Relaxed structures: P63mc CdS(11-20) on P42/nmc HgI2(001)

2 cells of CdS(11-20) on 5 of HgI2(001), with [1-10-1] along [120]; the film is strained by +3.0% and −3.1% in the plane and +0.4% along its normal. The learned potential PET-MAD placed the film on the substrate, for up to three pairs of terminations. DFT then relaxed up to 6 Å on each side of the interface, with the rest of the substrate held and the rest of the film rigid, and the same atoms of each slab alone.

The interface (36 Cd, 20 Hg, 40 I and 36 S atoms), relaxed in r2SCAN+rVV10:
132
Lattice="4.4026 8.8052 0 -8.8052 4.4026 0 0 0 56" pbc="T T F"
I -6.59 4.402 6.937
I -2.188 4.402 6.937
I -6.59 8.805 6.937
I -2.187 8.805 6.937
I 2.215 8.805 6.937
Hg -8.79 4.395 8.709
Hg -4.388 4.395 8.709
Hg 0.015 4.395 8.709
Hg -4.388 8.798 8.709
Hg 0.015 8.798 8.709
I -4.391 2.2 10.474
I 0.012 2.2 10.474
I -4.391 6.602 10.474
I 0.012 6.602 10.474
I -4.391 11.005 10.474
I -6.604 4.403 13.121
I -2.201 4.403 13.121
I 2.201 4.403 13.121
I -2.201 8.805 13.121
I 2.201 8.805 13.121
Hg -2.201 2.201 14.891
Hg -6.604 6.604 14.891
Hg -2.201 6.604 14.891
Hg 2.201 6.604 14.891
Hg -2.201 11.007 14.891
I -4.403 2.201 16.661
I 0 2.201 16.661
I -4.403 6.604 16.661
I 0 6.604 16.661
I -4.403 11.007 16.661
I -6.604 4.403 19.406
I -2.201 4.403 19.406
I 2.201 4.403 19.406
I -2.201 8.805 19.406
I 2.201 8.805 19.406
Hg 0 0 21.176
Hg -4.403 4.403 21.176
Hg 0 4.403 21.176
Hg -4.403 8.805 21.176
Hg 0 8.805 21.176
I -4.403 2.201 22.946
I 0 2.201 22.946
I -4.403 6.604 22.946
I 0 6.604 22.946
I -4.403 11.007 22.946
I -6.58 4.498 25.615
I -2.211 4.467 25.615
I -2.196 8.714 25.601
I 2.178 8.748 25.594
I -6.604 8.777 25.697
Hg -2.16 10.996 27.211
Hg -2.137 2.202 27.265
Hg 2.322 6.607 27.422
Hg -6.621 6.6 27.511
Hg -2.214 6.594 27.487
I -4.382 2.205 29.008
I -4.242 11.053 29.096
I -0.095 2.179 29.17
I 0.069 6.503 29.178
I -4.401 6.665 29.277
S -3.467 4.126 32.185
S 3.007 6.322 32.216
S -7.074 6.565 32.205
S -0.58 8.83 32.202
Cd -3.31 1.743 32.727
Cd -5.823 4.534 32.741
Cd 0.629 6.754 32.678
Cd -5.47 8.356 32.717
Cd 0.441 2.644 34.313
Cd -2.799 5.234 34.34
Cd -5.03 11.848 34.326
S -1.526 1.048 34.373
S -0.273 5.118 34.379
S -3.72 7.643 34.387
Cd -1.774 9.268 34.36
S -2.492 11.741 34.375
S -3.607 4.009 36.44
S 3.01 6.21 36.439
S -7.011 6.548 36.437
S -0.394 8.743 36.449
Cd -2.848 1.569 36.487
Cd -6.146 4.146 36.487
Cd 0.474 6.338 36.483
Cd -5.056 8.167 36.489
S -1.473 1.032 38.538
Cd 0.467 2.655 38.539
S -0.312 5.09 38.538
Cd -2.852 5.217 38.538
S -3.675 7.636 38.538
Cd -1.734 9.259 38.539
S -2.514 11.693 38.538
Cd -5.053 11.821 38.538
Cd -2.835 1.554 40.623
S -3.614 3.989 40.622
Cd -6.154 4.117 40.621
S 2.99 6.19 40.622
Cd 0.45 6.318 40.621
S -6.976 6.535 40.622
Cd -5.036 8.158 40.623
S -0.373 8.737 40.622
S -1.473 1.032 42.706
Cd 0.467 2.655 42.706
S -0.312 5.09 42.706
Cd -2.852 5.217 42.705
S -3.675 7.636 42.706
Cd -1.734 9.259 42.706
S -2.514 11.693 42.706
Cd -5.053 11.821 42.705
Cd -2.859 1.576 44.744
Cd -6.133 4.153 44.741
Cd 0.471 6.355 44.741
Cd -5.061 8.18 44.744
S -3.599 4.023 44.812
S 3.005 6.224 44.812
S -7.009 6.555 44.809
S -0.406 8.756 44.809
S -1.531 1.051 46.848
S -0.276 5.136 46.846
S -3.732 7.655 46.848
S -2.477 11.74 46.846
Cd 0.433 2.651 46.934
Cd -2.806 5.241 46.936
Cd -1.768 9.255 46.934
Cd -5.007 11.845 46.936
Cd -3.328 1.783 48.462
Cd -5.88 4.599 48.455
Cd 0.724 6.8 48.455
Cd -5.529 8.386 48.462
S -3.545 4.138 49.068
S 3.059 6.34 49.068
S -7.12 6.612 49.065
S -0.516 8.813 49.065

The strained slab of P63mc CdS(11-20) alone (36 Cd and 36 S atoms), relaxed in r2SCAN+rVV10:
72
Lattice="4.4026 8.8052 0 -8.8052 4.4026 0 0 0 30.24" pbc="T T F"
S -3.541 4.133 6.674
S 3.062 6.335 6.675
S -7.116 6.606 6.679
S -0.512 8.807 6.679
Cd -3.325 1.777 7.28
Cd -5.876 4.593 7.287
Cd 0.729 6.794 7.287
Cd -5.527 8.382 7.281
Cd 0.437 2.645 8.808
Cd -2.802 5.236 8.805
Cd -1.765 9.249 8.808
Cd -5.003 11.84 8.806
S -1.527 1.045 8.895
S -0.273 5.13 8.897
S -3.729 7.65 8.896
S -2.474 11.735 8.897
S -3.597 4.018 10.931
S 3.007 6.219 10.931
S -7.007 6.551 10.935
S -0.402 8.752 10.935
Cd -2.856 1.571 10.998
Cd -6.131 4.149 11
Cd 0.473 6.35 11
Cd -5.058 8.175 10.998
S -1.471 1.028 13.036
Cd 0.47 2.651 13.037
S -0.31 5.086 13.036
Cd -2.849 5.213 13.035
S -3.672 7.632 13.036
Cd -1.732 9.255 13.037
S -2.511 11.69 13.036
Cd -5.051 11.817 13.035
Cd -2.832 1.551 15.121
S -3.612 3.985 15.12
Cd -6.151 4.113 15.119
S 2.992 6.186 15.12
Cd 0.453 6.314 15.119
S -6.974 6.531 15.12
Cd -5.033 8.155 15.121
S -0.37 8.733 15.12
S -1.471 1.028 17.204
Cd 0.47 2.651 17.204
S -0.31 5.086 17.203
Cd -2.849 5.213 17.203
S -3.672 7.632 17.204
Cd -1.732 9.255 17.204
S -2.511 11.69 17.203
Cd -5.051 11.817 17.203
Cd -2.857 1.572 19.242
Cd -6.131 4.149 19.239
Cd 0.473 6.351 19.239
Cd -5.058 8.176 19.242
S -3.596 4.019 19.31
S 3.007 6.22 19.31
S -7.007 6.551 19.307
S -0.403 8.753 19.307
S -1.528 1.047 21.346
S -0.273 5.133 21.344
S -3.729 7.651 21.346
S -2.475 11.736 21.344
Cd 0.436 2.647 21.432
Cd -2.803 5.237 21.434
Cd -1.765 9.251 21.432
Cd -5.004 11.841 21.434
Cd -3.326 1.779 22.96
Cd -5.877 4.595 22.953
Cd 0.727 6.796 22.953
Cd -5.527 8.383 22.96
S -3.542 4.135 23.566
S 3.062 6.336 23.566
S -7.117 6.608 23.563
S -0.513 8.809 23.563
